Relaxed structures from a DFT study of interstitial H near the interface of amorphous HfO2 on amorphous SiO2

They can include metastable forms and reference structures, such as a clean host or a free molecule. Learned potentials proposed many of the starting structures, and made any amorphous part.

A periodic cell (HHf40O150Si35, charge +1), relaxed in r2SCAN:
226
Lattice="11 0 0 0 11 0 0 0 24.3671" pbc="T T T"
O 7.008 3.836 0.101
Hf 8.094 7.361 0.146
Si 7.902 2.489 0.209
Hf 3.378 10.786 0.203
O 1.237 3.281 0.56
O 0.94 8.744 0.685
H 9.093 0.486 0.762
O 6.933 1.365 0.929
Hf 4.341 7.591 0.88
O 9.263 2.829 1.094
Hf 10.607 4.597 1.151
O 6.256 8.022 1.248
O 1.744 0.32 1.312
O 9.016 8.712 1.431
O 8.738 5.857 1.518
Hf 7.119 9.977 1.475
Hf 10.984 10.427 1.538
O 8.951 0.209 1.695
O 4.064 0.916 1.834
O 3.534 9.312 1.832
Hf 2.393 2.203 2.025
O 0.665 5.833 2.28
O 4.148 3.397 2.521
O 3.447 6.716 2.453
Hf 5.674 1.953 2.71
O 5.822 10.778 2.936
O 0.001 1.091 2.958
O 7.35 3.054 2.992
Hf 9.23 1.947 3.148
O 0.181 9.104 3.064
O 9.793 4.107 3.239
Hf 7.893 4.998 3.231
Hf 1.614 7.582 3.21
O 1.37 3.342 3.346
O 7.543 9.143 3.304
Hf 9.311 8.229 3.416
Hf 3.716 10.454 3.481
O 5.992 5.55 3.629
Hf 4.046 5.138 3.698
O 2.559 1.045 3.856
O 8.218 0.558 4.262
Hf 0.383 4.938 4.342
O 8.345 6.657 4.373
O 10.914 7.049 4.394
O 2.754 8.748 4.412
O 5.388 1.668 4.643
O 2.194 5.945 4.558
Hf 6.644 10.084 4.856
Hf 1.136 1.91 4.993
O 10.012 2.316 5.144
O 4.657 10.175 5.209
O 3.895 3.87 5.289
O 9.285 9.069 5.303
O 6.135 8.162 5.436
O 7.641 4.424 5.461
O 4.476 6.275 5.565
O 0.307 0.126 5.712
O 1.306 3.837 5.787
Hf 6.551 6.212 5.766
Hf 9.219 0.288 6.037
O 10.19 5.264 6.035
Hf 4.105 8.365 6.125
Hf 9.847 7.276 6.221
Hf 4.468 2.198 6.341
O 2.442 1.624 6.599
Hf 9.086 3.591 6.596
Hf 2.765 5.13 6.584
O 7.303 10.64 6.657
O 8.394 1.79 7.109
O 8.07 6.812 7.08
O 0.482 8.004 7.114
O 2.781 9.713 7.333
Hf 0.822 10.042 7.285
O 3.142 7.01 7.42
O 4.905 0.551 7.519
O 5.945 2.88 7.579
O 9.785 10.309 7.754
O 3.447 3.671 7.912
O 5.087 8.726 7.873
O 10.998 3.038 7.974
O 1.274 5.471 8.019
O 5.864 5.768 8.022
Hf 6.783 0.975 8.218
Hf 1.831 2.232 8.494
O 8.788 4.225 8.491
O 0.877 0.466 8.706
Hf 1.688 7.38 8.795
Hf 4.042 10.33 8.936
Hf 7.812 6.04 8.965
Hf 5.125 3.999 9.229
Hf 10.83 4.607 9.227
O 9.814 6.48 9.236
Hf 4.915 7.361 9.332
O 3.338 1.263 9.479
O 0.44 8.929 9.537
O 8.441 1.141 9.627
O 3.197 8.472 9.645
O 6.113 10.436 9.57
Hf 10.07 10.821 9.733
O 6.945 7.598 9.801
O 3.808 5.769 9.888
O 5.977 2.198 10.03
O 1.391 3.511 10.249
O 6.866 4.64 10.189
O 1.085 6.253 10.492
Hf 7.975 2.922 10.578
O 9.069 9.265 10.636
O 9.847 3.699 10.886
Hf 10.424 7.678 10.88
O 4 3.627 10.989
Hf 7.062 9.351 10.999
O 10.816 0.891 11.159
O 3.904 10.569 11.238
O 5.131 8.317 11.277
Hf 4.197 1.653 11.381
Hf 2.602 5.05 11.443
Hf 0.277 2.608 11.896
O 8.988 6.643 11.884
O 7.362 10.903 12.14
Si 4.193 9.295 12.193
O 2.375 1.883 12.322
O 7.848 2.448 12.439
O 0.372 7.928 12.554
O 5.434 1.552 12.892
Si 7.004 1.188 13.044
O 1.05 4.349 12.955
O 3.5 5.91 12.971
O 7.282 8.217 12.975
O 2.946 8.691 13.017
Si 8.416 7.061 13.317
O 5.239 9.744 13.384
Si 1.868 1.441 13.838
O 0.336 1.913 13.776
O 2.025 10.873 14.004
Si 0.084 7.634 14.108
Si 6.179 8.674 14.145
O 9.664 4.181 14.246
O 7.727 5.874 14.162
Si 4.329 6.049 14.348
O 9.479 7.81 14.292
Si 0.261 4.584 14.411
O 5.369 7.314 14.389
Si 2.337 9.36 14.38
O 7.451 0.908 14.571
O 5.074 4.622 14.582
O 0.462 6.166 14.624
O 2.807 2.213 14.879
O 0.992 8.674 14.933
Si 8.421 4.77 15.137
O 7.05 9.383 15.309
O 3.428 9.312 15.572
O 7.231 3.825 15.738
O 3.466 6.31 15.714
O 0.708 3.906 15.807
Si 7.648 10.86 15.765
Si 5.612 3.936 15.957
O 4.946 2.487 16.278
O 9.18 10.914 16.32
Si 3.394 2.039 16.375
O 9.156 5.45 16.406
O 3.09 0.543 16.873
O 0.281 1.468 16.868
O 6.77 0.303 17.04
Si 3.347 9.974 17.046
Si 0.883 2.98 17.117
O 5.078 4.868 17.195
Si 4.201 6.247 17.168
O 2.488 2.949 17.369
O 5.314 7.402 17.404
Si 9.995 0.689 17.498
O 4.721 9.871 17.815
Si 8.938 5.752 17.971
O 2.318 9.124 17.957
O 7.628 6.611 18.167
Si 6.143 10.418 18.215
O 9.13 1.844 18.277
O 3.091 6.537 18.316
O 0.146 3.514 18.47
O 10.201 6.579 18.526
Si 6.438 7.567 18.558
O 7.005 9.087 18.557
O 10.397 10.638 18.674
O 8.701 4.386 18.796
Si 2.584 7.925 19.024
Si 9.679 3.148 19.084
O 5.975 0.332 19.516
O 1.219 7.637 19.778
Si 10.678 7.255 19.901
O 5.889 7.135 20.028
O 3.639 8.424 20.168
Si 9.879 10.223 20.156
O 9.858 8.612 20.259
O 8.404 10.8 20.459
Si 7.014 0.571 20.704
O 9.67 2.918 20.708
O 7.197 2.158 20.83
Si 4.715 7.591 21.047
O 10.514 6.182 21.117
O 10.85 10.874 21.288
Si 8.349 2.924 21.655
O 3.92 6.326 21.676
O 7.817 4.404 22.024
O 6.338 0.022 22.061
O 5.415 8.536 22.193
O 0.982 1.869 22.625
O 5.201 4.281 22.635
Si 0.407 0.339 22.717
O 2.584 4.128 22.733
Si 10.697 6.572 22.675
O 1.058 7.508 22.708
Si 3.857 5.175 22.829
Si 6.169 9.732 22.978
O 1.718 10.296 23.023
O 8.494 2.13 23.088
Si 6.669 4.729 23.132
O 9.467 7.46 23.164
Si 1.982 2.823 23.489
O 6.736 6.264 23.546
Si 1.633 8.689 23.607
O 10.773 5.314 23.705
O 3.244 8.643 23.823
O 7.527 9.321 23.765
O 10.476 0.071 23.994
O 3.136 1.838 24.087
O 3.89 5.928 24.254
O 5.332 10.244 24.309

A periodic cell (HHf40O150Si35, charge +1), relaxed in r2SCAN:
226
Lattice="11 0 0 0 11 0 0 0 24.3671" pbc="T T T"
Hf 8.094 7.31 0.091
Hf 3.326 10.753 0.237
O 0.72 8.761 0.545
O 7.131 1.45 0.608
O 1.214 3.265 0.571
Hf 4.291 7.557 0.913
O 9.321 2.902 1.044
H 7.9 0.913 1.077
Hf 10.616 4.622 1.143
O 1.642 0.184 1.271
O 6.226 7.894 1.257
O 8.974 8.693 1.443
Hf 10.727 10.427 1.385
O 8.721 5.831 1.492
Hf 7.094 9.812 1.544
O 8.751 0.188 1.86
O 3.955 0.897 1.912
O 3.508 9.28 1.894
Hf 2.145 2.034 2.073
O 0.648 5.84 2.327
O 3.387 6.695 2.477
O 4.076 3.385 2.575
O 0.009 1.228 2.722
Hf 5.556 1.991 2.791
O 7.324 2.981 2.908
O 5.859 10.83 2.929
O 0.144 9.108 2.995
Hf 9.195 1.892 3.135
Hf 7.88 4.96 3.205
O 9.766 4.093 3.25
Hf 1.582 7.612 3.259
O 1.357 3.325 3.435
Hf 9.311 8.222 3.446
O 7.467 9.018 3.36
Hf 3.683 10.438 3.525
O 5.962 5.484 3.638
Hf 3.996 5.11 3.706
O 2.439 0.951 3.923
O 8.326 6.611 4.346
O 8.201 0.543 4.361
Hf 0.361 4.933 4.36
O 10.889 7.07 4.429
O 2.728 8.749 4.473
O 2.163 5.95 4.604
O 5.299 1.706 4.679
Hf 6.665 10.073 4.888
Hf 1.133 1.944 5.099
O 10.011 2.291 5.152
O 4.681 10.164 5.215
O 3.867 3.881 5.333
O 9.254 9.051 5.328
O 7.626 4.378 5.444
O 6.14 8.149 5.494
O 4.466 6.284 5.575
Hf 6.54 6.192 5.736
O 0.295 0.126 5.75
O 1.283 3.864 5.847
Hf 9.214 0.289 6.094
O 10.17 5.267 6.053
Hf 4.118 8.362 6.156
Hf 9.843 7.273 6.268
Hf 4.445 2.239 6.427
Hf 9.068 3.588 6.597
Hf 2.755 5.151 6.607
O 2.437 1.64 6.663
O 7.293 10.627 6.711
O 8.391 1.792 7.149
O 8.049 6.777 7.072
O 0.492 8.004 7.132
Hf 0.821 10.041 7.321
O 2.781 9.723 7.357
O 4.899 0.563 7.539
O 3.166 7.014 7.467
O 5.951 2.898 7.625
O 9.78 10.282 7.792
O 3.446 3.681 7.948
O 5.085 8.75 7.903
O 10.992 3.035 7.997
O 1.272 5.482 8.044
O 5.848 5.77 8.061
Hf 6.776 0.976 8.247
O 8.781 4.234 8.492
Hf 1.819 2.244 8.558
O 0.866 0.475 8.737
Hf 1.693 7.386 8.822
Hf 7.801 6.045 8.972
Hf 4.035 10.335 8.963
Hf 10.815 4.618 9.23
O 9.813 6.504 9.204
Hf 5.121 4.022 9.27
Hf 4.913 7.369 9.344
O 3.34 1.27 9.504
O 0.447 8.941 9.548
O 6.105 10.455 9.599
O 8.434 1.147 9.659
O 3.195 8.484 9.673
O 6.947 7.617 9.801
Hf 10.06 10.837 9.759
O 3.803 5.783 9.919
O 5.97 2.211 10.07
O 6.871 4.651 10.218
O 1.383 3.526 10.266
O 1.073 6.265 10.509
Hf 7.968 2.93 10.609
O 9.066 9.278 10.651
O 9.839 3.714 10.897
Hf 10.418 7.69 10.871
O 3.993 3.638 11.021
Hf 7.058 9.36 11.014
O 10.811 0.903 11.186
O 5.132 8.322 11.286
O 3.904 10.576 11.258
Hf 4.206 1.661 11.402
Hf 2.599 5.065 11.468
O 8.97 6.649 11.843
Hf 0.271 2.623 11.911
Si 4.187 9.294 12.202
O 7.361 10.904 12.171
O 2.367 1.887 12.315
O 7.851 2.449 12.47
O 0.348 7.951 12.551
O 5.434 1.556 12.919
O 1.059 4.371 12.941
O 3.507 5.913 12.998
O 7.27 8.218 12.97
O 2.931 8.683 13.008
Si 7.003 1.189 13.073
Si 8.399 7.051 13.281
O 5.229 9.736 13.399
Si 1.876 1.438 13.832
O 0.351 1.935 13.79
O 2.008 10.867 13.984
O 7.706 5.837 14.079
Si 0.065 7.645 14.104
Si 6.18 8.673 14.155
O 9.687 4.196 14.251
O 9.456 7.782 14.276
Si 0.282 4.607 14.398
Si 4.345 6.043 14.37
O 5.385 7.308 14.418
Si 2.319 9.357 14.368
O 7.435 0.913 14.605
O 5.093 4.615 14.591
O 0.479 6.186 14.615
O 2.858 2.18 14.856
O 0.966 8.69 14.931
Si 8.422 4.795 15.103
O 7.06 9.382 15.311
O 3.422 9.299 15.544
O 7.265 3.833 15.732
O 3.489 6.293 15.742
O 0.776 3.911 15.761
Si 7.692 10.843 15.769
Si 5.645 3.92 15.956
O 9.259 10.881 16.222
Si 3.455 2.01 16.348
O 5.008 2.453 16.253
O 9.114 5.585 16.332
O 0.369 1.442 16.797
O 3.134 0.526 16.867
Si 0.96 2.961 17.048
Si 3.392 9.955 17.02
O 6.904 0.267 17.109
O 5.099 4.831 17.204
Si 4.218 6.208 17.197
O 2.557 2.943 17.325
Si 10.07 0.658 17.403
O 5.326 7.36 17.467
O 4.799 9.859 17.724
Si 8.941 5.774 17.919
O 2.374 9.103 17.939
O 9.194 1.825 18.138
Si 6.191 10.386 18.24
O 3.097 6.495 18.334
O 7.631 6.577 18.265
O 0.206 3.518 18.37
O 10.215 6.569 18.494
O 8.723 4.342 18.617
Si 6.437 7.533 18.631
O 7.016 9.045 18.619
O 10.435 10.615 18.597
Si 9.73 3.139 18.922
Si 2.6 7.903 19.012
O 5.974 0.273 19.556
O 1.223 7.632 19.746
Si 10.683 7.251 19.871
O 5.882 7.118 20.103
Si 9.921 10.229 20.09
O 3.644 8.423 20.153
O 9.878 8.618 20.219
O 8.449 10.81 20.398
O 9.729 2.947 20.536
Si 7.054 0.548 20.707
O 7.24 2.138 20.79
O 10.503 6.183 21.09
Si 4.689 7.609 21.082
O 10.911 10.899 21.193
Si 8.418 2.997 21.472
O 3.87 6.363 21.721
O 7.811 4.467 21.764
O 6.438 0.018 22.102
O 5.34 8.599 22.214
O 5.224 4.313 22.53
Si 0.427 0.359 22.642
O 1.01 1.888 22.59
Si 10.721 6.577 22.645
O 1.087 7.498 22.635
O 2.618 4.111 22.776
Si 3.876 5.17 22.831
O 8.756 2.317 22.915
Si 6.715 4.792 22.919
Si 6.155 9.742 23.017
O 1.725 10.301 22.971
O 9.5 7.47 23.156
O 6.786 6.326 23.337
Si 1.991 2.806 23.513
Si 1.565 8.705 23.566
O 10.796 5.33 23.692
O 7.488 9.25 23.799
O 10.438 0.103 23.873
O 3.161 8.627 23.898
O 3.101 1.782 24.118
O 7.143 3.927 24.248
O 3.963 5.887 24.275
Si 8.104 2.64 24.358
O 5.32 10.244 24.355

A periodic cell (HHf40O150Si35, charge +1), relaxed in r2SCAN:
226
Lattice="11 0 0 0 11 0 0 0 24.3671" pbc="T T T"
O 6.999 3.738 0.073
Si 7.917 2.415 0.232
Hf 8.064 7.369 0.168
Hf 3.324 10.803 0.212
O 0.668 8.865 0.449
O 1.222 3.254 0.539
O 6.934 1.297 0.932
Hf 4.321 7.646 0.905
O 1.586 0.335 1.133
O 9.27 2.818 1.076
Hf 10.59 4.624 1.156
O 6.244 8.02 1.227
O 9.04 8.736 1.428
O 8.727 5.844 1.512
Hf 7.224 10.083 1.495
Hf 10.824 10.42 1.486
O 8.974 0.194 1.863
O 3.946 0.895 1.869
O 3.375 9.298 1.892
Hf 2.195 2.103 2.081
O 0.655 5.862 2.282
O 4.113 3.381 2.526
O 3.449 6.721 2.475
Hf 5.616 1.966 2.707
O 0.112 1.286 2.869
O 5.805 10.791 2.931
O 7.346 3.015 2.975
O 0.215 9.148 2.995
Hf 9.215 1.887 3.113
O 9.801 4.107 3.23
Hf 7.893 4.972 3.243
Hf 1.659 7.614 3.262
O 7.532 9.134 3.305
O 1.43 3.407 3.408
Hf 9.317 8.258 3.424
Hf 3.714 10.456 3.522
O 5.978 5.505 3.646
Hf 4.02 5.099 3.687
O 2.491 0.981 3.903
O 8.187 0.57 4.332
Hf 0.371 4.974 4.341
O 8.351 6.663 4.345
O 10.924 7.102 4.405
O 2.748 8.759 4.49
O 5.319 1.684 4.63
O 2.19 5.966 4.577
Hf 6.659 10.083 4.864
Hf 1.114 1.954 5.036
O 10.003 2.308 5.158
O 4.677 10.173 5.236
O 3.872 3.881 5.313
O 9.278 9.087 5.305
O 7.655 4.423 5.449
O 6.147 8.158 5.456
O 4.471 6.283 5.582
O 0.289 0.141 5.715
O 1.276 3.875 5.819
Hf 6.537 6.206 5.755
O 10.178 5.295 6.031
Hf 9.202 0.314 6.074
Hf 9.839 7.298 6.233
Hf 4.122 8.365 6.155
Hf 4.448 2.21 6.361
O 2.424 1.643 6.623
Hf 9.097 3.6 6.597
Hf 2.755 5.15 6.599
O 7.292 10.642 6.688
O 8.377 1.815 7.138
O 8.06 6.81 7.074
O 0.472 8.024 7.132
Hf 0.819 10.064 7.283
O 2.774 9.721 7.358
O 4.888 0.563 7.535
O 3.148 7.019 7.455
O 5.928 2.894 7.585
O 9.782 10.305 7.772
O 3.43 3.684 7.931
O 5.086 8.743 7.901
O 10.988 3.054 7.985
O 1.26 5.494 8.035
O 5.851 5.776 8.035
Hf 6.767 0.982 8.233
Hf 1.816 2.25 8.519
O 8.786 4.244 8.491
O 0.863 0.48 8.713
Hf 1.676 7.4 8.811
Hf 7.799 6.049 8.962
Hf 4.029 10.337 8.954
Hf 5.114 4.01 9.24
Hf 10.818 4.628 9.238
O 9.8 6.498 9.249
Hf 4.904 7.366 9.347
O 3.322 1.271 9.49
O 8.431 1.141 9.643
O 0.43 8.943 9.568
O 6.1 10.451 9.591
O 3.188 8.48 9.668
Hf 10.066 10.822 9.747
O 6.937 7.606 9.812
O 3.802 5.777 9.911
O 5.964 2.21 10.036
O 6.86 4.648 10.193
O 1.377 3.526 10.266
O 1.074 6.266 10.508
Hf 7.966 2.93 10.578
O 9.057 9.273 10.657
O 9.833 3.714 10.896
Hf 10.41 7.685 10.898
O 3.984 3.636 11.002
Hf 7.05 9.359 11.008
O 10.809 0.907 11.167
O 3.885 10.575 11.248
O 5.122 8.322 11.288
Hf 4.172 1.663 11.386
Hf 2.592 5.062 11.458
Hf 0.259 2.624 11.908
O 8.978 6.643 11.9
Si 4.174 9.298 12.197
O 7.345 10.907 12.16
O 2.355 1.886 12.331
O 7.83 2.458 12.44
O 0.352 7.93 12.576
O 5.409 1.566 12.891
Si 6.977 1.203 13.041
O 1.047 4.358 12.971
O 3.491 5.912 12.996
O 7.267 8.216 12.984
O 2.923 8.691 13.014
Si 8.4 7.059 13.33
O 5.216 9.745 13.392
Si 1.847 1.437 13.844
O 0.322 1.929 13.791
O 1.982 10.867 14
Si 0.062 7.633 14.129
Si 6.162 8.679 14.148
O 7.717 5.866 14.172
O 9.663 4.176 14.261
O 9.457 7.806 14.313
Si 0.259 4.585 14.427
Si 4.327 6.047 14.368
O 5.361 7.317 14.408
Si 2.309 9.357 14.376
O 7.389 0.942 14.579
O 5.075 4.619 14.594
O 0.446 6.167 14.646
O 2.804 2.184 14.888
O 0.973 8.671 14.952
Si 8.416 4.764 15.145
O 7.035 9.401 15.304
O 3.409 9.311 15.559
O 7.234 3.808 15.742
O 3.477 6.299 15.745
Si 7.644 10.876 15.74
O 0.715 3.912 15.825
Si 5.616 3.916 15.959
O 9.203 10.953 16.203
O 4.96 2.46 16.266
Si 3.408 2.017 16.376
O 9.14 5.443 16.42
O 0.312 1.457 16.843
O 3.11 0.529 16.903
Si 3.368 9.957 17.038
O 6.842 0.297 17.072
Si 0.909 2.968 17.117
O 5.082 4.83 17.21
Si 4.222 6.218 17.193
Si 10.002 0.679 17.416
O 2.512 2.94 17.367
O 5.352 7.356 17.43
O 4.777 9.832 17.739
Si 8.958 5.722 17.991
O 2.356 9.112 17.973
O 9.16 1.816 18.248
O 7.647 6.56 18.249
Si 6.178 10.381 18.2
O 3.123 6.52 18.347
O 0.183 3.469 18.489
O 10.227 6.561 18.516
O 10.334 10.552 18.54
Si 6.464 7.54 18.59
O 7.044 9.055 18.552
O 8.746 4.35 18.814
Si 2.608 7.911 19.041
Si 9.712 3.1 19.082
O 5.976 0.265 19.519
O 1.237 7.614 19.78
Si 10.694 7.237 19.895
O 5.909 7.156 20.069
Si 9.884 10.208 20.053
O 3.653 8.433 20.186
O 9.892 8.61 20.248
O 8.432 10.781 20.467
Si 7.012 0.513 20.705
O 9.684 2.831 20.706
O 7.195 2.102 20.84
O 10.475 6.175 21.109
Si 4.721 7.594 21.074
O 10.941 10.96 21.054
Si 8.365 2.846 21.651
O 3.917 6.326 21.675
O 7.857 4.319 22.042
O 6.336 10.979 22.064
O 5.394 8.508 22.259
Si 0.527 0.405 22.465
O 1.053 1.933 22.512
O 5.219 4.287 22.623
O 1.049 7.493 22.635
Si 10.666 6.581 22.667
O 2.614 4.168 22.78
Si 3.892 5.2 22.848
O 1.701 10.317 22.882
Si 6.14 9.724 23.026
O 8.524 2.015 23.094
Si 6.698 4.676 23.131
O 9.443 7.472 23.168
H 9.602 0.727 23.507
Si 2.025 2.837 23.488
O 6.81 6.205 23.534
Si 1.555 8.723 23.512
O 10.405 0.182 23.678
O 10.765 5.33 23.705
O 7.522 9.359 23.797
O 3.138 8.676 23.866
O 3.158 1.799 24.008
O 3.961 5.982 24.257
O 5.271 10.229 24.326

A periodic cell (HHf40O150Si35, charge -1), relaxed in r2SCAN:
226
Lattice="11 0 0 0 11 0 0 0 24.3671" pbc="T T T"
Hf 7.951 7.352 0.179
Hf 3.213 10.728 0.381
O 1.161 3.327 0.55
O 0.764 8.591 0.466
Hf 4.26 7.508 0.959
O 9.444 2.807 1.122
Hf 10.591 4.695 1.127
Hf 10.734 10.203 1.182
O 1.411 0.297 1.34
O 6.155 7.997 1.268
O 6.758 0.97 1.382
O 8.664 5.786 1.445
O 9.002 8.668 1.448
Hf 7.196 10.065 1.631
O 3.246 9.199 1.939
O 9.158 0.154 2.013
O 3.873 0.797 1.992
Hf 2.226 2.179 2.128
O 0.583 5.969 2.282
O 4.294 3.276 2.471
O 3.38 6.636 2.519
Hf 5.671 1.804 2.781
O 7.405 2.978 3.016
O 0.197 9.111 2.951
O 0.295 1.866 3.142
Hf 9.227 1.894 3.107
O 5.582 10.5 3.061
O 1.95 3.901 3.2
O 9.815 4.17 3.239
Hf 7.853 4.94 3.174
Hf 1.612 7.63 3.233
O 7.576 9.203 3.441
Hf 9.338 8.297 3.48
Hf 3.846 4.907 3.615
O 5.929 5.444 3.594
Hf 3.578 10.398 3.615
O 2.547 1.094 4.026
Hf 0.399 4.989 4.294
O 8.29 6.659 4.291
O 8.117 0.572 4.37
O 10.88 7.078 4.437
O 2.658 8.722 4.564
O 2.147 6.017 4.699
O 5.485 1.483 4.785
Hf 6.51 10.154 4.923
Hf 1.028 1.859 5.117
O 9.899 2.245 5.235
O 3.909 3.821 5.348
O 7.592 4.406 5.444
O 6.056 8.19 5.437
O 9.339 9.048 5.397
O 4.503 10.173 5.378
O 4.455 6.245 5.601
Hf 6.491 6.216 5.571
O 1.271 3.789 5.711
O 0.233 0.093 5.775
O 10.17 5.225 6.029
Hf 9.122 0.296 6.098
Hf 4.068 8.311 6.175
Hf 9.812 7.224 6.254
Hf 4.433 2.118 6.357
Hf 9.01 3.584 6.56
Hf 2.757 5.115 6.572
O 2.419 1.572 6.692
O 7.238 10.618 6.752
O 7.985 6.736 7.027
O 8.321 1.799 7.198
O 0.448 7.95 7.155
Hf 0.725 9.987 7.352
O 3.189 6.942 7.516
O 2.679 9.619 7.472
O 4.843 0.528 7.618
O 5.881 2.852 7.615
O 9.711 10.29 7.825
O 5.045 8.718 7.936
O 0.005 3.019 7.989
O 3.392 3.653 7.968
O 1.251 5.461 8.019
O 5.784 5.733 8.142
Hf 6.726 0.962 8.274
Hf 1.815 2.203 8.535
O 8.772 4.205 8.503
O 0.809 0.454 8.751
Hf 1.69 7.367 8.794
Hf 7.76 6.008 8.918
Hf 3.976 10.283 8.998
Hf 5.083 3.993 9.236
Hf 10.806 4.599 9.207
O 9.773 6.482 9.208
Hf 4.896 7.329 9.364
O 0.426 8.93 9.53
O 3.286 1.213 9.554
O 6.063 10.42 9.635
O 8.408 1.129 9.684
O 3.177 8.421 9.744
O 6.938 7.571 9.823
Hf 10.022 10.834 9.772
O 3.771 5.75 9.933
O 5.949 2.183 10.072
O 6.857 4.62 10.216
O 1.379 3.508 10.269
O 1.051 6.257 10.5
Hf 7.97 2.938 10.579
O 9.048 9.244 10.639
Hf 10.427 7.682 10.849
O 9.849 3.676 10.896
O 3.982 3.606 11.027
Hf 7.044 9.328 10.994
O 10.794 0.853 11.232
O 5.13 8.293 11.343
O 3.87 10.541 11.314
Hf 4.215 1.636 11.385
Hf 2.585 5.034 11.431
Hf 0.285 2.582 11.89
O 9.045 6.63 11.9
O 7.361 10.883 12.146
O 2.384 1.864 12.335
Si 4.194 9.275 12.254
O 7.839 2.449 12.447
O 0.35 8.095 12.529
O 5.433 1.533 12.922
O 1.039 4.365 12.883
Si 7.004 1.177 13.029
O 3.482 5.902 12.982
O 7.294 8.217 12.961
O 2.986 8.671 13.148
Si 8.443 7.083 13.298
O 5.25 9.742 13.438
O 0.372 1.923 13.795
Si 1.901 1.444 13.852
O 7.716 5.883 14.091
Si 0.091 7.729 14.068
Si 6.204 8.655 14.142
O 2.073 10.882 14.087
O 9.682 4.206 14.214
Si 0.272 4.655 14.308
Si 4.328 6.051 14.336
O 9.481 7.849 14.29
O 5.396 7.295 14.393
O 0.473 6.232 14.497
Si 2.387 9.376 14.493
O 7.464 0.895 14.554
O 5.069 4.621 14.581
O 2.871 2.213 14.878
O 1.01 8.692 14.983
Si 8.428 4.807 15.07
O 7.095 9.339 15.303
O 7.265 3.847 15.699
O 0.83 3.984 15.651
O 3.494 6.342 15.718
O 3.461 9.348 15.716
Si 7.667 10.83 15.723
Si 5.652 3.98 15.954
O 9.214 10.889 16.232
O 4.97 2.554 16.345
O 9.141 5.596 16.287
Si 3.422 2.073 16.388
O 0.311 1.536 16.715
O 3.091 0.594 16.926
O 6.77 0.278 16.975
Si 0.909 3.054 16.951
O 5.207 4.991 17.167
Si 4.264 6.327 17.152
Si 3.393 10.038 17.188
Si 10.043 0.729 17.349
O 2.486 3.011 17.329
O 5.291 7.567 17.416
Si 8.881 5.849 17.851
O 9.126 1.885 18.059
O 7.63 6.785 18.076
O 2.383 9.134 18.076
O 4.71 10.101 18.078
O 0.063 3.68 18.173
O 3.168 6.525 18.321
Si 6.21 10.575 18.295
O 8.546 4.418 18.521
O 10.176 6.551 18.479
O 10.496 10.715 18.527
Si 6.426 7.678 18.579
O 6.983 9.199 18.677
Si 9.623 3.253 18.775
Si 2.624 7.869 19.08
O 6.327 0.647 19.475
O 1.242 7.453 19.722
Si 10.675 7.221 19.852
O 5.895 7.131 20.01
Si 10.078 10.266 20.031
O 9.981 8.662 20.102
O 3.626 8.332 20.278
O 9.774 3.111 20.366
O 8.646 10.85 20.45
Si 7.26 0.579 20.787
O 10.349 6.221 21.087
Si 4.75 7.5 21.11
O 0.173 10.879 21.056
O 7.533 2.069 21.281
Si 8.686 3.172 21.541
O 4.005 6.197 21.711
O 7.821 4.521 21.78
O 6.419 10.798 21.894
O 5.457 8.392 22.273
O 0.938 7.604 22.466
Si 0.546 0.301 22.567
O 1.13 1.819 22.58
O 5.267 4.14 22.65
Si 10.569 6.681 22.638
O 2.659 4.056 22.79
O 9.48 2.836 22.905
Si 3.954 5.063 22.891
Si 6.779 4.547 23.049
Si 6.076 9.711 23.005
O 1.812 10.251 22.994
O 9.31 7.527 23.138
Si 1.617 8.62 23.488
Si 1.984 2.798 23.57
O 6.795 6.029 23.644
O 10.779 5.484 23.706
O 10.445 10.951 23.666
O 3.167 8.448 23.866
O 7.38 9.37 23.912
H 8.202 1.026 23.958
O 7.275 3.444 24.144
O 5.037 10.329 24.076
Si 8.542 2.407 24.189
O 3.048 1.814 24.305
O 3.995 5.82 24.311
